Relaxed structures from a DFT study of Ga on Si's site next to P on Si's site in SiO2 (P3221)

They can include metastable forms, forms that only their symmetry keeps from distorting, and reference structures, such as a clean host or a free molecule. Many lattices were held, and may come from another functional. Learned potentials proposed many of the starting structures, and made any amorphous part.

A supercell with the defect (1 Ga, 48 O, 1 P and 22 Si atoms), relaxed in r2SCAN:
72
Lattice="0 -8.5203 -5.416 0 8.5203 -5.416 9.8384 0 -5.416" pbc="T T T"
O 8.202 0.602 -13.827
O 6.3 -1.122 -13.32
O 8.787 3.106 -13.265
Si 9.652 -4.314 -12.653
Si 7.261 0.008 -12.66
Si 9.695 4.265 -12.609
O 8.7 5.427 -12.084
O 8.734 -3.147 -12.016
O 6.341 1.172 -12.024
O 3.224 -0.664 -11.481
O 8.167 -0.636 -11.491
O 5.752 3.676 -11.47
Si 8.687 -2.024 -10.86
Si 8.664 6.506 -10.88
Si 3.723 -2.043 -10.816
Si 6.284 2.278 -10.844
O 7.71 -6.016 -10.175
O 5.198 -1.79 -10.207
O 2.816 2.539 -10.229
O 7.747 2.517 -10.21
O 2.727 -2.558 -9.654
O 7.677 -2.485 -9.679
O 0.35 1.778 -9.667
O 5.286 1.802 -9.684
O 7.633 5.994 -9.734
Si 3.798 1.955 -9.061
Si 8.73 -6.522 -9.022
Si 1.232 -2.38 -9.039
Si 6.216 -2.237 -9.041
Si 8.683 2 -8.993
Si 6.235 6.216 -8.989
O 0.679 -3.814 -8.508
O 3.329 0.53 -8.547
O 5.683 -3.607 -8.368
O 8.133 0.593 -8.421
O 5.704 4.855 -8.347
O 6.266 -1.133 -7.862
O 3.851 3.064 -7.866
O 3.818 -5.357 -7.834
O 1.184 -1.405 -7.785
O 8.649 3.053 -7.765
Ga 2.191 -0.019 -7.273
Si 4.799 -4.257 -7.203
Si 7.212 0.01 -7.229
Si 4.75 4.215 -7.196
O 1.381 -7.389 -6.574
O 6.29 1.146 -6.554
O 3.8 5.362 -6.578
O 3.849 -3.098 -6.487
O 1.199 1.276 -6.55
O 0.801 -4.876 -6.081
O 8.149 -0.609 -6.064
O 5.706 3.647 -6.026
O 3.289 -0.71 -5.881
O 0.74 3.751 -5.947
Si 1.347 -6.249 -5.425
P 3.751 -2.033 -5.368
Si 1.273 2.326 -5.366
Si 6.246 2.268 -5.39
O 0.321 -1.825 -4.802
O 2.771 2.531 -4.764
O 0.289 6.682 -4.834
O 5.144 -1.855 -4.738
O 2.799 -2.599 -4.28
O 5.242 1.799 -4.21
O 0.346 1.836 -4.121
Si 1.301 -2.289 -3.619
Si 3.767 2.039 -3.598
O 0.834 -3.661 -2.936
O 3.288 0.649 -2.936
O 1.425 -1.127 -2.524
Si 2.33 0.006 -1.808

A supercell with the defect (1 Ga, 48 O, 1 P and 22 Si atoms), relaxed in HSE06:
72
Lattice="0 -8.5203 -5.416 0 8.5203 -5.416 9.8384 0 -5.416" pbc="T T T"
O 8.206 0.613 -13.815
O 6.311 -1.115 -13.329
O 8.799 3.116 -13.277
Si 9.659 -4.314 -12.653
Si 7.267 0.007 -12.659
Si 9.702 4.265 -12.611
O 8.708 5.418 -12.077
O 8.745 -3.153 -12.008
O 6.347 1.16 -12.015
O 3.234 -0.675 -11.496
O 8.17 -0.648 -11.499
O 5.759 3.662 -11.484
Si 8.683 -2.03 -10.859
Si 8.66 6.499 -10.881
Si 3.722 -2.048 -10.816
Si 6.28 2.27 -10.845
O 7.697 -6.018 -10.164
O 5.186 -1.788 -10.195
O 2.801 2.541 -10.221
O 7.732 2.514 -10.2
O 2.715 -2.553 -9.667
O 7.663 -2.489 -9.691
O 0.337 1.774 -9.678
O 5.269 1.802 -9.698
O 7.618 5.993 -9.748
Si 3.792 1.963 -9.062
Si 8.726 -6.518 -9.024
Si 1.231 -2.374 -9.038
Si 6.213 -2.233 -9.041
Si 8.679 2.007 -8.992
Si 6.233 6.221 -8.989
O 0.689 -3.804 -8.496
O 3.323 0.55 -8.535
O 5.683 -3.594 -8.358
O 8.139 0.605 -8.409
O 5.709 4.867 -8.336
O 6.278 -1.125 -7.872
O 3.858 3.077 -7.879
O 3.826 -5.351 -7.842
O 1.197 -1.392 -7.797
O 8.653 3.066 -7.774
Ga 2.195 -0.016 -7.273
Si 4.805 -4.259 -7.203
Si 7.222 0.008 -7.228
Si 4.756 4.215 -7.197
O 1.391 -7.401 -6.564
O 3.81 5.353 -6.567
O 3.859 -3.112 -6.473
O 6.299 1.133 -6.541
O 1.212 1.26 -6.531
O 0.801 -4.891 -6.09
O 8.157 -0.621 -6.074
O 5.709 3.632 -6.038
O 0.743 3.738 -5.958
O 3.299 -0.723 -5.9
Si 1.342 -6.257 -5.425
P 3.749 -2.038 -5.368
Si 1.271 2.322 -5.363
Si 6.241 2.26 -5.389
O 0.307 -1.825 -4.788
O 2.759 2.534 -4.752
O 0.274 6.678 -4.822
O 5.131 -1.854 -4.723
O 2.786 -2.593 -4.291
O 5.228 1.799 -4.22
O 0.333 1.841 -4.128
Si 1.298 -2.282 -3.619
Si 3.763 2.045 -3.598
O 0.841 -3.649 -2.926
O 3.289 0.66 -2.93
O 1.433 -1.118 -2.533
Si 2.338 0.004 -1.809

A supercell with the defect (1 Ga, 48 O, 1 P and 22 Si atoms), relaxed in PBEsol:
72
Lattice="0 -8.5203 -5.416 0 8.5203 -5.416 9.8384 0 -5.416" pbc="T T T"
O 8.197 0.583 -13.844
O 6.279 -1.132 -13.303
O 8.763 3.098 -13.248
Si 9.649 -4.313 -12.652
Si 7.251 0.01 -12.66
Si 9.688 4.264 -12.61
O 8.694 5.444 -12.099
O 8.714 -3.138 -12.033
O 6.324 1.186 -12.038
O 3.222 -0.639 -11.463
O 8.164 -0.616 -11.475
O 5.745 3.696 -11.448
Si 8.69 -2.018 -10.861
Si 8.672 6.517 -10.878
Si 3.727 -2.034 -10.815
Si 6.286 2.284 -10.838
O 7.728 -6.005 -10.193
O 5.217 -1.779 -10.221
O 2.835 2.545 -10.242
O 7.765 2.529 -10.223
O 7.697 -2.496 -9.662
O 5.304 1.789 -9.661
O 7.651 5.985 -9.72
O 2.745 -2.566 -9.638
O 0.369 1.771 -9.647
Si 3.799 1.943 -9.056
Si 8.731 -6.526 -9.022
Si 1.239 -2.379 -9.033
Si 6.221 -2.245 -9.039
Si 8.69 1.992 -8.995
Si 6.237 6.21 -8.991
O 3.324 0.505 -8.557
O 0.68 -3.827 -8.519
O 5.681 -3.63 -8.384
O 8.131 0.573 -8.439
O 5.697 4.833 -8.367
O 3.801 -5.374 -7.817
O 1.179 -1.413 -7.762
O 6.252 -1.149 -7.842
O 3.831 3.049 -7.847
O 8.644 3.039 -7.751
Ga 2.183 -0.017 -7.277
Si 4.79 -4.26 -7.201
Si 7.206 0.011 -7.229
Si 4.739 4.215 -7.197
O 1.361 -7.375 -6.591
O 6.272 1.16 -6.573
O 1.191 1.284 -6.574
O 3.784 5.379 -6.596
O 3.83 -3.085 -6.508
O 0.802 -4.852 -6.062
O 8.149 -0.585 -6.046
O 5.702 3.67 -6.01
O 3.283 -0.684 -5.875
O 0.738 3.765 -5.935
Si 1.351 -6.242 -5.422
P 3.751 -2.021 -5.373
Si 1.278 2.326 -5.372
Si 6.248 2.276 -5.392
O 0.339 -1.814 -4.818
O 5.163 -1.842 -4.759
O 2.788 2.54 -4.782
O 0.309 6.702 -4.841
O 2.815 -2.602 -4.266
O 5.259 1.788 -4.195
O 0.364 1.816 -4.115
Si 1.303 -2.296 -3.619
Si 3.769 2.031 -3.599
O 0.834 -3.687 -2.956
O 3.281 0.626 -2.956
O 1.404 -1.143 -2.5
Si 2.32 0.006 -1.806

A supercell with the defect (1 Ga, 48 O, 1 P and 22 Si atoms), relaxed in RPBE:
72
Lattice="0 -8.5203 -5.416 0 8.5203 -5.416 9.8384 0 -5.416" pbc="T T T"
O 8.193 0.569 -13.849
O 6.264 -1.144 -13.289
O 8.74 3.099 -13.242
Si 9.642 -4.311 -12.653
Si 7.241 0.008 -12.656
Si 9.679 4.267 -12.613
O 8.685 5.458 -12.108
O 8.698 -3.13 -12.042
O 6.302 1.19 -12.047
O 8.16 -0.6 -11.458
O 3.223 -0.62 -11.448
O 5.742 3.712 -11.445
Si 8.694 -2.013 -10.859
Si 8.683 6.528 -10.876
Si 3.737 -2.024 -10.813
Si 6.289 2.293 -10.842
O 2.846 2.551 -10.253
O 7.737 -6.003 -10.206
O 5.239 -1.765 -10.235
O 7.78 2.535 -10.24
O 7.682 5.98 -9.698
O 2.768 -2.572 -9.623
O 7.714 -2.508 -9.647
O 0.379 1.764 -9.632
O 5.322 1.795 -9.647
Si 3.805 1.944 -9.057
Si 8.729 -6.531 -9.02
Si 1.248 -2.384 -9.035
Si 6.227 -2.253 -9.039
Si 8.691 1.985 -8.997
Si 6.25 6.2 -8.988
O 3.341 0.494 -8.57
O 0.684 -3.838 -8.526
O 5.675 -3.65 -8.405
O 8.126 0.558 -8.448
O 5.705 4.813 -8.377
O 3.779 -5.379 -7.813
O 1.163 -1.42 -7.757
O 6.241 -1.164 -7.826
O 3.812 3.047 -7.836
O 8.631 3.035 -7.748
Ga 2.174 -0.009 -7.283
Si 4.778 -4.259 -7.208
Si 7.197 0.009 -7.226
Si 4.733 4.217 -7.197
O 1.342 -7.37 -6.597
O 6.249 1.163 -6.583
O 1.155 1.295 -6.588
O 3.776 5.393 -6.609
O 3.812 -3.069 -6.528
O 0.797 -4.838 -6.05
O 8.149 -0.565 -6.03
O 5.695 3.682 -5.996
O 3.297 -0.656 -5.85
O 0.736 3.78 -5.929
Si 1.35 -6.237 -5.42
P 3.763 -2.009 -5.372
Si 1.274 2.329 -5.375
Si 6.245 2.277 -5.39
O 0.334 6.715 -4.857
O 0.354 -1.803 -4.828
O 5.195 -1.843 -4.779
O 2.799 2.534 -4.802
O 2.837 -2.604 -4.249
O 5.269 1.775 -4.182
O 0.375 1.803 -4.105
Si 1.307 -2.301 -3.618
Si 3.767 2.021 -3.602
O 0.833 -3.705 -2.971
O 3.275 0.609 -2.965
O 1.384 -1.155 -2.481
Si 2.309 0.005 -1.802
